Relaxed structures from a DFT study of these cases:
- tetrakis(dimethylamido)hafnium adsorbed on a full inhibitor layer of hexanethiol (bound by HexSH → C6H13S* + ½ H2; 6.1 per nm²) on bare W(110)
- the reaction Hf(NMe2)4 → C8H23HfN4* + H* (by C-H scission; Hf(NMe2)4 = tetrakis(dimethylamido)hafnium) at a full inhibitor layer of hexanethiol (bound by HexSH → C6H13S* + ½ H2; 6.1 per nm²) on bare W(110)
- the reaction [C6H13S]* + Hf(NMe2)4 → NMe2* + [C6H13S]Hf(NMe2)3 (Hf(NMe2)4 = tetrakis(dimethylamido)hafnium) at a full inhibitor layer of hexanethiol (bound by HexSH → C6H13S* + ½ H2; 6.1 per nm²) on bare W(110)
- the reaction Hf(NMe2)4 → Hf(NMe2)3* + NMe2* (Hf(NMe2)4 = tetrakis(dimethylamido)hafnium) at a full inhibitor layer of hexanethiol (bound by HexSH → C6H13S* + ½ H2; 6.1 per nm²) on bare W(110)
- tetrakis(dimethylamido)hafnium adsorbed on a full inhibitor layer of hexanethiol (bound by HexSH → C6H13S* + ½ H2; 6.1 per nm²), less one molecule per cell, on bare W(110)
- the reaction Hf(NMe2)4 → C8H23HfN4* + H* (by C-H scission; Hf(NMe2)4 = tetrakis(dimethylamido)hafnium) at a full inhibitor layer of hexanethiol (bound by HexSH → C6H13S* + ½ H2; 6.1 per nm²), less one molecule per cell, on bare W(110)
- the reaction [C6H13S]* + Hf(NMe2)4 → NMe2* + [C6H13S]Hf(NMe2)3 (Hf(NMe2)4 = tetrakis(dimethylamido)hafnium) at a full inhibitor layer of hexanethiol (bound by HexSH → C6H13S* + ½ H2; 6.1 per nm²), less one molecule per cell, on bare W(110)
- the reaction Hf(NMe2)4 → Hf(NMe2)3* + NMe2* (Hf(NMe2)4 = tetrakis(dimethylamido)hafnium) at a full inhibitor layer of hexanethiol (bound by HexSH → C6H13S* + ½ H2; 6.1 per nm²), less one molecule per cell, on bare W(110)

They can include metastable forms and reference structures, such as a clean host or a free molecule. Learned potentials proposed many of the starting structures, and made any amorphous part.

A slab (C62H141HfN4S9W84), relaxed in r2SCAN+rVV10 with the first 42 atoms held:
301
Lattice="12.9382 0 0 -5.9863 11.47 0 0 0 37.5" pbc="T T F"
W 3.862 0.273 6
W 11.586 0.819 6
W 6.373 1.365 6
W 1.159 1.912 6
W 8.883 2.458 6
W 3.669 3.004 6
W -1.545 3.55 6
W 6.179 4.096 6
W 0.965 4.643 6
W 8.69 5.189 6
W 3.476 5.735 6
W -1.738 6.281 6
W 5.986 6.827 6
W 0.772 7.374 6
W 8.497 7.92 6
W 3.283 8.466 6
W -1.931 9.012 6
W 5.793 9.558 6
W 0.579 10.104 6
W -4.635 10.651 6
W 3.09 11.197 6
W 0 0 8.235
W 7.724 0.546 8.235
W 2.51 1.092 8.235
W 10.235 1.639 8.235
W 5.021 2.185 8.235
W -0.193 2.731 8.235
W 7.531 3.277 8.235
W 2.317 3.823 8.235
W 10.042 4.37 8.235
W 4.828 4.916 8.235
W -0.386 5.462 8.235
W 7.338 6.008 8.235
W 2.124 6.554 8.235
W -3.09 7.101 8.235
W 4.635 7.647 8.235
W -0.579 8.193 8.235
W 7.145 8.739 8.235
W 1.931 9.285 8.235
W -3.283 9.832 8.235
W 4.441 10.378 8.235
W -0.772 10.924 8.235
W 8.872 2.462 10.449
W 3.678 2.996 10.449
W -1.749 6.286 10.449
W 5.995 6.82 10.449
W 0.568 10.109 10.449
W -4.626 10.643 10.449
W 3.854 0.276 10.454
W 11.589 0.824 10.487
W 6.379 1.36 10.454
W 1.16 1.908 10.502
W -1.549 3.55 10.503
W 6.171 4.1 10.454
W 0.968 4.647 10.487
W 8.697 5.183 10.454
W 3.478 5.731 10.502
W 0.768 7.373 10.503
W 8.489 7.923 10.454
W 3.285 8.471 10.487
W -1.924 9.007 10.454
W 5.795 9.555 10.503
W 3.085 11.197 10.502
W 7.714 0.546 12.628
W 2.515 1.083 12.628
W 5.035 2.188 12.629
W -0.177 2.758 12.602
W 7.527 3.291 12.63
W 10.031 4.37 12.628
W 4.833 4.907 12.627
W 7.353 6.011 12.627
W 2.14 6.581 12.603
W -3.093 7.114 12.629
W -0.589 8.193 12.629
W 7.151 8.731 12.63
W -3.269 9.834 12.63
W 4.458 10.405 12.602
W -0.776 10.937 12.63
W 10.204 1.684 12.778
W 2.371 3.817 12.778
W -0.416 5.507 12.779
W 4.688 7.642 12.778
W 1.901 9.33 12.778
W -5.932 11.463 12.779
S 11.893 1.325 14.477
S 8.391 2.019 14.526
S 3.507 2.361 14.525
S 1.273 5.149 14.478
S -2.228 5.844 14.524
S 5.829 6.198 14.517
S 3.589 8.975 14.478
S 0.087 9.666 14.527
S -4.795 10.01 14.527
H 3.478 0.298 15.78
H 6.578 1.027 15.774
H 5.792 4.137 15.77
H 8.898 4.852 15.772
H 8.123 7.958 15.796
H -1.73 8.681 15.776
H 8.076 0.1 15.98
C 7.647 1.107 15.991
H 1.961 1.193 15.99
C 3.051 1.283 15.996
H 10.395 3.924 15.976
C 9.967 4.931 15.988
H 4.276 5.036 15.977
C 5.367 5.123 15.983
H -0.234 7.75 15.984
C -0.66 8.758 15.993
H 6.602 8.846 15.998
C 7.692 8.942 16.005
H 10.344 0.481 16.087
C 11.431 0.562 16.121
H 1.242 3.384 16.089
H -0.275 4.302 16.089
C 0.813 4.387 16.124
H 3.552 7.211 16.089
H 2.041 8.138 16.092
C 3.129 8.216 16.125
H 5.871 11.029 16.084
H 4.682 1.938 17.224
H 7.461 2.843 17.238
H 6.997 5.771 17.218
H -3.155 6.667 17.235
H -3.624 9.605 17.243
H -0.843 10.494 17.241
C 11.908 1.343 17.323
H 0.061 1.447 17.295
C 3.586 1.906 17.269
C 7.944 1.858 17.274
H 9.022 2.057 17.341
H 11.503 2.361 17.295
H 3.261 2.953 17.326
C 1.287 5.171 17.325
H 2.378 5.279 17.296
C -2.672 5.682 17.271
C 5.901 5.742 17.259
H -1.595 5.88 17.336
H 0.878 6.188 17.294
H 5.578 6.789 17.322
C 3.61 8.997 17.325
H 4.701 9.101 17.293
C -0.361 9.509 17.276
C -4.72 9.567 17.283
H 0.716 9.708 17.341
H 3.204 10.015 17.298
H -5.052 10.611 17.343
H 3.484 0.14 18.515
H 7.97 0.113 18.535
H 6.419 0.916 18.482
C 7.499 1.105 18.524
C 3.141 1.182 18.537
H 10.289 3.934 18.527
H 5.777 3.958 18.469
H 8.74 4.742 18.478
C 9.821 4.928 18.519
H 4.346 4.959 18.522
C 5.444 5.002 18.51
H -0.338 7.761 18.531
H 8.109 7.785 18.499
H -1.886 8.57 18.486
C -0.805 8.755 18.526
C 7.767 8.827 18.538
H 10.393 0.541 18.627
C 11.485 0.65 18.616
H 2.044 1.131 18.56
H 1.273 3.461 18.634
H -0.224 4.365 18.63
C 0.867 4.481 18.62
H 3.592 7.282 18.626
H 2.099 8.194 18.633
C 3.191 8.304 18.619
H 6.671 8.775 18.552
H 5.9 11.099 18.628
C 7.845 1.839 19.814
C 3.643 1.872 19.799
H 4.741 1.898 19.786
H 8.923 2.048 19.835
H 7.355 2.821 19.819
H 3.326 2.923 19.783
C 5.934 5.649 19.798
C -2.767 5.657 19.81
H 7.032 5.66 19.809
H -1.69 5.867 19.829
H -3.258 6.639 19.82
H 5.629 6.704 19.818
C -4.681 9.48 19.826
H -3.584 9.509 19.827
C -0.453 9.481 19.818
H 0.625 9.691 19.834
H -5.002 10.53 19.847
H -0.944 10.463 19.833
C 11.931 1.381 19.874
H 0.085 1.491 19.869
H 11.531 2.403 19.866
C 1.308 5.217 19.877
H 2.399 5.334 19.87
H 0.902 6.237 19.866
C 3.641 9.029 19.88
H 4.733 9.14 19.871
H 3.24 10.051 19.879
H 6.38 0.856 21.046
H 5.697 3.89 21.008
H 10.281 3.904 21.045
H 8.71 4.663 21.035
C 5.418 4.948 21.046
H 4.321 4.961 21.034
H -0.344 7.721 21.043
H 7.948 0.09 21.057
H 3.487 0.182 21.128
H 10.408 0.559 21.149
C 7.455 1.07 21.07
H 2.072 1.203 21.103
C 3.169 1.231 21.096
H -0.211 4.39 21.149
C 9.784 4.881 21.062
H 3.609 7.291 21.138
H 8.062 7.722 21.051
H 2.119 8.203 21.148
H -1.91 8.49 21.05
C -0.835 8.702 21.069
H 6.669 8.772 21.09
C 7.766 8.777 21.086
C 11.499 0.676 21.153
H 1.289 3.494 21.157
C 0.879 4.511 21.156
C 3.21 8.312 21.152
H 5.92 11.129 21.156
C 3.674 1.97 22.329
H 3.365 3.018 22.308
C 5.927 5.569 22.337
C 11.935 1.408 22.414
H 0.083 1.533 22.437
C 7.809 1.803 22.357
H 4.767 1.954 22.376
H 8.884 1.992 22.419
H 7.305 2.773 22.41
C 1.307 5.239 22.423
H 7.019 5.524 22.385
C -2.807 5.61 22.353
H -1.732 5.798 22.424
H -3.31 6.58 22.405
H 5.643 6.623 22.411
C 3.652 9.015 22.427
C -4.652 9.415 22.366
H -3.558 9.409 22.388
C -0.471 9.42 22.361
H 0.607 9.596 22.424
H -0.963 10.395 22.424
H -4.971 10.46 22.448
H 11.494 2.408 22.465
H 2.394 5.351 22.466
H 0.876 6.243 22.467
H 4.742 9.099 22.476
H 3.246 10.03 22.484
H 7.518 1.229 23.24
H 9.833 5.035 23.233
H 5.536 5.054 23.218
H -0.768 8.842 23.24
H 11.643 0.867 23.317
H 3.296 1.53 23.251
H 0.992 4.7 23.32
H 3.32 8.473 23.315
H 7.942 8.888 23.259
H -2.799 10.877 24.07
H 7.838 6.675 24.183
H 1.268 0.964 24.402
H 6.146 9.86 24.753
H -2.755 7.068 25.057
C 7.482 6.818 25.213
H 6.475 7.241 25.16
C -2.738 10.804 25.166
H 4.618 9.217 25.373
H -2.329 9.816 25.4
H 4.92 10.966 25.382
H 3.981 0.084 25.503
C 1.401 0.822 25.485
C 5.389 9.982 25.542
H 7.399 5.816 25.664
H 2.052 1.637 25.838
N -4.027 10.994 25.793
H 0.424 0.946 25.96
C -3.236 7.132 26.047
N 8.362 7.676 25.969
H 9.704 6.118 26.477
H -2.599 7.753 26.687
Hf 7.979 9.497 26.813
N 5.989 9.875 26.857
H 4.219 9.328 27.875
C 5.031 10.069 27.918
H 4.562 11.063 27.864
N -4.206 9.484 28.701
H -3.334 11.388 28.732
H 5.52 9.98 28.889
H 8.041 7.517 28.985
C -3.439 10.51 29.373
C 8.598 8.293 29.519
H -2.429 10.158 29.634
H -3.36 7.871 29.789
H -3.92 10.827 30.31
H 8.063 8.502 30.457

A slab (C62H141HfN4S9W84), relaxed in r2SCAN+rVV10 with the first 42 atoms held:
301
Lattice="12.9382 0 0 -5.9863 11.47 0 0 0 37.5" pbc="T T F"
W 3.862 0.273 6
W 11.586 0.819 6
W 6.373 1.365 6
W 1.159 1.912 6
W 8.883 2.458 6
W 3.669 3.004 6
W -1.545 3.55 6
W 6.179 4.096 6
W 0.965 4.643 6
W 8.69 5.189 6
W 3.476 5.735 6
W -1.738 6.281 6
W 5.986 6.827 6
W 0.772 7.374 6
W 8.497 7.92 6
W 3.283 8.466 6
W -1.931 9.012 6
W 5.793 9.558 6
W 0.579 10.104 6
W -4.635 10.651 6
W 3.09 11.197 6
W 0 0 8.235
W 7.724 0.546 8.235
W 2.51 1.092 8.235
W 10.235 1.639 8.235
W 5.021 2.185 8.235
W -0.193 2.731 8.235
W 7.531 3.277 8.235
W 2.317 3.823 8.235
W 10.042 4.37 8.235
W 4.828 4.916 8.235
W -0.386 5.462 8.235
W 7.338 6.008 8.235
W 2.124 6.554 8.235
W -3.09 7.101 8.235
W 4.635 7.647 8.235
W -0.579 8.193 8.235
W 7.145 8.739 8.235
W 1.931 9.285 8.235
W -3.283 9.832 8.235
W 4.441 10.378 8.235
W -0.772 10.924 8.235
W 8.867 2.461 10.44
W 3.859 0.284 10.458
W 11.575 0.82 10.488
W 6.38 1.362 10.455
W 1.145 1.902 10.49
W 3.668 3.01 10.466
W -1.544 3.548 10.485
W 6.172 4.106 10.454
W 0.966 4.656 10.473
W 8.696 5.192 10.451
W 3.482 5.739 10.465
W -1.736 6.278 10.481
W 5.99 6.833 10.469
W 0.774 7.363 10.491
W 8.497 7.922 10.461
W 3.279 8.478 10.472
W -1.919 9.01 10.462
W 5.812 9.568 10.482
W 0.573 10.104 10.468
W -4.626 10.644 10.455
W 3.092 11.193 10.49
W 7.709 0.55 12.633
W 2.523 1.1 12.628
W 5.031 2.195 12.637
W -0.151 2.811 12.637
W 7.533 3.29 12.644
W 10.027 4.355 12.612
W 4.839 4.912 12.633
W 7.345 6.009 12.638
W -0.586 8.216 12.639
W -3.281 9.845 12.622
W 10.211 1.672 12.689
W 2.351 3.825 12.659
W 2.143 6.554 12.671
W -3.089 7.111 12.66
W 4.659 7.637 12.65
W 7.154 8.738 12.65
W 1.944 9.3 12.715
W 4.438 10.326 12.679
W -0.767 10.934 12.668
W -0.394 5.486 12.78
W -5.959 11.458 12.764
S 11.867 1.393 14.416
S 3.452 2.526 14.477
S -2.378 5.736 14.545
S 5.751 6.359 14.473
S -4.819 10.088 14.512
S 8.244 2 14.577
S -0.179 9.617 14.63
S 0.87 6.377 14.729
S 3.138 10.14 14.718
H 6.171 1.486 15.711
H 1.682 4.279 15.711
H 3.902 8.034 15.702
H 8.603 5.011 15.759
H -2.287 9.201 15.772
H 3.381 0.544 15.857
H 5.595 4.381 15.855
H 7.429 0.269 16.026
C 7.218 1.341 15.994
H 1.871 1.482 15.976
C 2.963 1.545 16
H 9.982 3.932 16.028
H -0.042 4.561 15.994
C 0.947 5.029 16.01
C 9.67 4.98 16.001
H 4.131 5.39 15.979
C 5.226 5.401 16
H -1.093 7.91 16.033
H 8.05 8.161 15.95
C 3.224 8.827 16.025
C -1.244 8.992 16.023
H 6.514 9.052 15.999
H 10.329 0.772 16.094
C 11.418 0.839 16.127
H 2.211 8.416 16.064
C 7.602 9.154 16.055
H 5.832 11.296 16.187
H 4.574 2.288 17.209
H 11.502 2.72 17.174
H 6.875 6.07 17.204
H -3.316 6.737 17.242
C 11.893 1.701 17.273
H 0.047 1.788 17.272
C 7.608 2.032 17.287
H 8.7 2.135 17.326
C 3.48 2.231 17.251
H 7.215 3.056 17.299
H 3.126 3.268 17.271
C -2.91 5.718 17.277
H -1.82 5.833 17.334
C 5.779 6.052 17.253
H 5.461 7.101 17.289
C -0.773 9.635 17.316
H 0.325 9.655 17.32
C -4.868 9.883 17.3
H -3.779 9.999 17.266
H -1.086 10.687 17.343
H -5.273 10.902 17.307
C 1.241 5.671 17.355
H 2.303 5.938 17.411
H 0.698 6.623 17.418
C 3.61 9.457 17.354
H 4.693 9.628 17.39
H 3.151 10.452 17.422
H 7.579 0.263 18.508
H 3.421 0.489 18.521
H 6.062 1.128 18.504
C 7.149 1.273 18.528
C 3.05 1.521 18.53
H 1.344 3.84 18.514
H 9.947 3.978 18.536
H 5.67 4.298 18.503
H -0.225 4.614 18.522
H 8.449 4.877 18.491
C 9.539 4.997 18.529
H 4.231 5.29 18.541
C 5.328 5.341 18.524
H 3.613 7.643 18.537
H -0.88 7.875 18.545
H 2.089 8.5 18.535
H 11.758 0.03 18.624
H 10.316 1.01 18.566
C 11.412 1.071 18.581
H 1.955 1.439 18.551
C 0.853 4.819 18.56
H 8.101 8.161 18.6
C 3.176 8.648 18.571
H -2.34 8.836 18.584
C -1.246 8.91 18.572
H 6.582 9.029 18.607
C 7.67 9.171 18.59
C 11.856 1.792 19.843
C 7.547 1.968 19.824
C 3.525 2.222 19.796
H 8.63 2.151 19.82
H 4.619 2.309 19.78
H -1.438 2.829 19.824
H 3.148 3.253 19.809
C 9.932 5.704 19.82
H -1.918 5.854 19.836
C 5.818 6.012 19.801
H 6.915 6.06 19.796
H -3.442 6.712 19.836
H 5.477 7.056 19.821
C -0.76 9.587 19.847
H 0.333 9.693 19.804
C -4.835 9.929 19.839
H -3.747 10.072 19.823
H -5.264 10.939 19.817
H 0.013 1.855 19.868
H 7.084 2.963 19.861
C 1.197 5.511 19.873
H 2.28 5.686 19.916
H 0.74 6.51 19.882
C 3.554 9.328 19.88
H 4.644 9.451 19.927
H 3.144 10.347 19.889
H -1.151 10.612 19.886
H 7.645 0.197 21.033
H 3.473 0.476 21.043
H 9.948 3.942 21.047
H 5.676 4.257 21.033
H 8.421 4.784 21.041
H 11.715 0.062 21.108
H 6.091 0.99 21.067
H 10.261 1.027 21.063
C 11.355 1.098 21.105
C 7.17 1.185 21.074
H 2 1.41 21.076
C 3.093 1.504 21.067
H 1.197 3.741 21.093
H -0.327 4.594 21.078
C 0.758 4.745 21.113
C 9.505 4.944 21.069
H 4.248 5.258 21.061
C 5.344 5.301 21.062
H 3.487 7.563 21.103
H -0.734 7.831 21.082
H 1.988 8.458 21.066
C 3.076 8.579 21.115
C -1.142 8.848 21.123
H 6.619 9.084 21.148
C 7.705 9.242 21.14
H 8.148 8.239 21.169
H -2.231 8.727 21.164
C 3.56 2.191 22.342
C 5.836 5.959 22.342
C 11.779 1.793 22.391
C 7.559 1.89 22.366
H 8.64 2.05 22.419
H 4.649 2.287 22.363
H 11.38 2.809 22.446
H 7.084 2.873 22.438
H 3.141 3.197 22.427
C 1.137 5.447 22.411
C 9.89 5.652 22.36
H -1.965 5.786 22.432
H 6.928 5.978 22.375
H 9.437 6.646 22.411
H 5.49 6.995 22.413
C 3.461 9.271 22.415
C -0.651 9.548 22.384
H 0.432 9.696 22.353
C -4.817 10.029 22.376
H -3.735 10.189 22.396
H -5.29 11.015 22.393
H -0.071 1.868 22.46
H 2.22 5.587 22.482
H 0.678 6.438 22.471
H 4.548 9.369 22.502
H 3.041 10.28 22.468
H -1.11 10.536 22.493
H 7.262 1.312 23.244
H 3.259 1.629 23.227
H 9.561 5.094 23.24
H 5.486 5.429 23.231
H 11.428 1.249 23.271
H 0.815 4.875 23.285
H 3.106 8.715 23.286
H -0.884 8.973 23.282
H 7.852 9.513 23.301
H 7.599 7.349 24.149
H -3.1 8.378 24.086
H 1.393 1.787 24.556
H 6.064 10.353 24.662
H 4.644 9.418 25.14
C 7.643 7.408 25.247
C -3.125 8.406 25.186
H 4.634 11.187 25.285
H 3.614 0.806 25.407
H -0.078 1.347 25.437
C 5.259 10.289 25.409
H -2.628 7.491 25.545
H -2.516 9.26 25.501
C 0.989 1.55 25.552
H 8.038 6.443 25.601
H 6.62 7.508 25.618
N 8.462 8.516 25.69
N 1.66 0.421 26.156
H 1.092 2.459 26.165
C 3.072 0.672 26.356
N 5.801 10.178 26.748
Hf -5.115 10.116 26.788
H -2.443 11.309 26.89
H 3.241 1.578 26.959
H 4.124 9.207 27.589
C 4.77 10.082 27.754
H 4.119 10.968 27.753
H 8.795 7.751 28.589
N -4.483 9.816 28.697
H 5.218 9.99 28.745
H 1.334 0.396 29.133
C -4.054 8.573 29.301
H -3.005 8.622 29.631
C -4.35 10.931 29.614
H -3.312 11.054 29.958
H 8.28 8.324 30.186
H -4.976 10.797 30.509

A slab (C54H117S9W84), relaxed in r2SCAN+rVV10 with the first 42 atoms held:
264
Lattice="12.9382 0 0 -5.9863 11.47 0 0 0 30" pbc="T T F"
W 3.862 0.273 6
W 11.586 0.819 6
W 6.373 1.365 6
W 1.159 1.912 6
W 8.883 2.458 6
W 3.669 3.004 6
W -1.545 3.55 6
W 6.179 4.096 6
W 0.965 4.643 6
W 8.69 5.189 6
W 3.476 5.735 6
W -1.738 6.281 6
W 5.986 6.827 6
W 0.772 7.374 6
W 8.497 7.92 6
W 3.283 8.466 6
W -1.931 9.012 6
W 5.793 9.558 6
W 0.579 10.104 6
W -4.635 10.651 6
W 3.09 11.197 6
W 0 0 8.235
W 7.724 0.546 8.235
W 2.51 1.092 8.235
W 10.235 1.639 8.235
W 5.021 2.185 8.235
W -0.193 2.731 8.235
W 7.531 3.277 8.235
W 2.317 3.823 8.235
W 10.042 4.37 8.235
W 4.828 4.916 8.235
W -0.386 5.462 8.235
W 7.338 6.008 8.235
W 2.124 6.554 8.235
W -3.09 7.101 8.235
W 4.635 7.647 8.235
W -0.579 8.193 8.235
W 7.145 8.739 8.235
W 1.931 9.285 8.235
W -3.283 9.832 8.235
W 4.441 10.378 8.235
W -0.772 10.924 8.235
W 8.866 2.461 10.44
W 3.859 0.283 10.458
W 11.575 0.82 10.487
W 6.38 1.363 10.457
W 1.144 1.902 10.489
W 3.668 3.01 10.469
W -1.543 3.548 10.485
W 6.172 4.106 10.455
W 0.967 4.656 10.473
W 8.697 5.192 10.451
W 3.482 5.739 10.466
W -1.736 6.278 10.48
W 5.991 6.834 10.468
W 0.774 7.362 10.49
W 8.497 7.922 10.461
W 3.279 8.478 10.469
W -1.919 9.01 10.462
W 5.812 9.568 10.482
W 0.573 10.104 10.469
W -4.626 10.644 10.455
W 3.092 11.194 10.489
W 7.709 0.551 12.636
W 2.521 1.098 12.626
W 5.028 2.195 12.641
W -0.15 2.811 12.637
W 7.533 3.291 12.645
W 10.027 4.357 12.613
W 4.841 4.914 12.634
W 7.344 6.008 12.637
W 4.658 7.637 12.649
W -0.585 8.215 12.639
W 7.153 8.738 12.65
W -3.281 9.845 12.622
W 10.21 1.673 12.686
W 2.353 3.825 12.662
W 2.144 6.553 12.67
W -3.089 7.11 12.661
W 1.944 9.301 12.709
W 4.436 10.327 12.679
W -0.766 10.935 12.669
W -0.394 5.486 12.778
W -5.962 11.461 12.765
S 11.864 1.399 14.415
S 3.44 2.505 14.481
S -2.385 5.735 14.55
S 5.761 6.38 14.477
S -4.822 10.094 14.511
S 8.235 2.002 14.583
S -0.185 9.616 14.632
S 0.869 6.379 14.726
S 3.128 10.148 14.714
H 6.152 1.499 15.708
H 1.687 4.287 15.713
H 3.884 8.044 15.707
H 5.592 4.388 15.841
H 8.582 5.025 15.751
H -2.299 9.2 15.769
H 3.382 0.525 15.861
H 8.022 8.164 15.941
H 7.398 0.271 16.02
C 7.196 1.344 15.994
H 1.865 1.452 15.977
C 2.956 1.523 16.005
H 9.947 3.931 16.023
H -0.037 4.568 16.002
C 0.952 5.037 16.012
C 9.647 4.982 15.998
H 4.127 5.397 15.961
C 5.221 5.407 15.991
H -1.107 7.907 16.026
C 3.208 8.84 16.026
C -1.256 8.989 16.019
H 6.495 9.07 15.986
C 7.584 9.161 16.046
H 10.328 0.786 16.099
C 11.418 0.855 16.13
H 2.194 8.432 16.067
H 5.833 11.313 16.197
H 4.557 2.272 17.225
H 11.495 2.742 17.168
H 6.861 6.072 17.21
H -3.328 6.734 17.245
C 11.893 1.727 17.27
H 0.046 1.82 17.263
C 7.587 2.024 17.292
H 8.68 2.118 17.336
C 3.463 2.209 17.26
H 7.202 3.051 17.309
H 3.103 3.244 17.28
C -2.931 5.712 17.278
H -1.84 5.818 17.338
C 5.764 6.051 17.253
H 5.443 7.098 17.294
C -0.786 9.624 17.316
H 0.312 9.644 17.322
C -4.887 9.877 17.3
H -3.797 9.985 17.273
H -5.286 10.898 17.317
C 1.25 5.688 17.352
H 2.314 5.951 17.405
H 0.712 6.644 17.407
C 3.596 9.478 17.351
H 4.678 9.652 17.382
H 3.135 10.473 17.413
H -1.098 10.676 17.351
H 7.54 0.249 18.503
H 3.402 0.462 18.524
H 6.03 1.125 18.498
C 7.118 1.262 18.528
H 1.931 1.406 18.543
C 3.026 1.493 18.534
H 1.348 3.869 18.528
H 9.911 3.971 18.536
H 5.659 4.291 18.498
H -0.219 4.646 18.528
H 8.42 4.881 18.488
C 9.51 4.993 18.528
H 4.214 5.274 18.53
C 5.31 5.332 18.52
H 3.61 7.674 18.549
H -0.894 7.856 18.533
H 2.082 8.526 18.544
H 11.771 0.06 18.627
H 10.326 1.036 18.577
C 11.422 1.1 18.584
C 0.859 4.85 18.564
H 8.056 8.132 18.566
C 3.169 8.678 18.576
H -2.356 8.813 18.569
C -1.262 8.89 18.564
H 6.547 9.015 18.581
C 7.637 9.147 18.573
C 11.874 1.824 19.842
C 7.516 1.947 19.828
H 8.6 2.118 19.831
C 3.484 2.19 19.809
H 4.578 2.272 19.811
H -1.429 2.858 19.829
H 3.112 3.223 19.816
C 9.907 5.697 19.82
H -1.942 5.835 19.838
C 5.789 6.005 19.801
H 6.885 6.061 19.802
H -3.455 6.71 19.832
H 5.441 7.046 19.818
C -0.79 9.558 19.849
H 0.304 9.657 19.825
C -4.872 9.869 19.845
H -3.782 9.999 19.845
H -5.288 10.885 19.846
H 0.031 1.897 19.853
H 7.063 2.946 19.868
C 1.204 5.553 19.87
H 2.288 5.726 19.913
H 0.75 6.554 19.869
C 3.55 9.373 19.876
H 4.64 9.502 19.915
H 3.136 10.39 19.874
H -1.175 10.585 19.887
H 7.587 0.169 21.031
H 9.895 3.937 21.049
H 5.664 4.254 21.043
H 8.383 4.807 21.048
H 4.218 5.23 21.045
H 11.759 0.09 21.103
H 3.402 0.447 21.063
H 6.044 0.982 21.065
H 10.301 1.048 21.083
C 11.395 1.125 21.109
C 7.125 1.162 21.074
H 1.931 1.384 21.056
C 3.024 1.476 21.074
H 1.194 3.794 21.104
H -0.324 4.655 21.083
C 0.762 4.801 21.117
C 9.47 4.948 21.071
C 5.314 5.293 21.061
H 3.497 7.624 21.123
H -0.79 7.798 21.081
H 8.051 8.126 21.1
H 1.995 8.513 21.083
C 3.083 8.639 21.125
H -2.293 8.686 21.115
C -1.204 8.813 21.111
H 6.55 9.019 21.107
C 7.64 9.143 21.114
C 5.769 5.968 22.347
C 11.831 1.816 22.394
C 7.522 1.859 22.369
H 8.603 2.012 22.419
C 3.46 2.17 22.357
H 4.55 2.228 22.424
H 7.052 2.845 22.446
H 3.076 3.192 22.401
C 1.145 5.51 22.409
C 9.874 5.645 22.363
H -1.978 5.761 22.424
H 6.859 6.015 22.403
H 9.437 6.645 22.425
H 5.396 6.994 22.405
C 3.472 9.351 22.414
C -0.76 9.511 22.39
H 0.328 9.613 22.428
C -4.871 9.858 22.389
H -3.785 9.976 22.429
H -5.311 10.858 22.447
H -0.017 1.888 22.453
H 11.436 2.833 22.451
H 2.229 5.639 22.48
H 0.697 6.507 22.459
H 4.558 9.463 22.49
H 3.04 10.356 22.453
H -1.183 10.518 22.456
H 7.225 1.279 23.245
H 3.099 1.639 23.24
H 9.548 5.083 23.241
H 5.411 5.432 23.229
H 11.485 1.273 23.276
H 0.816 4.951 23.288
H 3.13 8.806 23.296
H -1.075 8.96 23.279
H 7.758 9.306 23.279
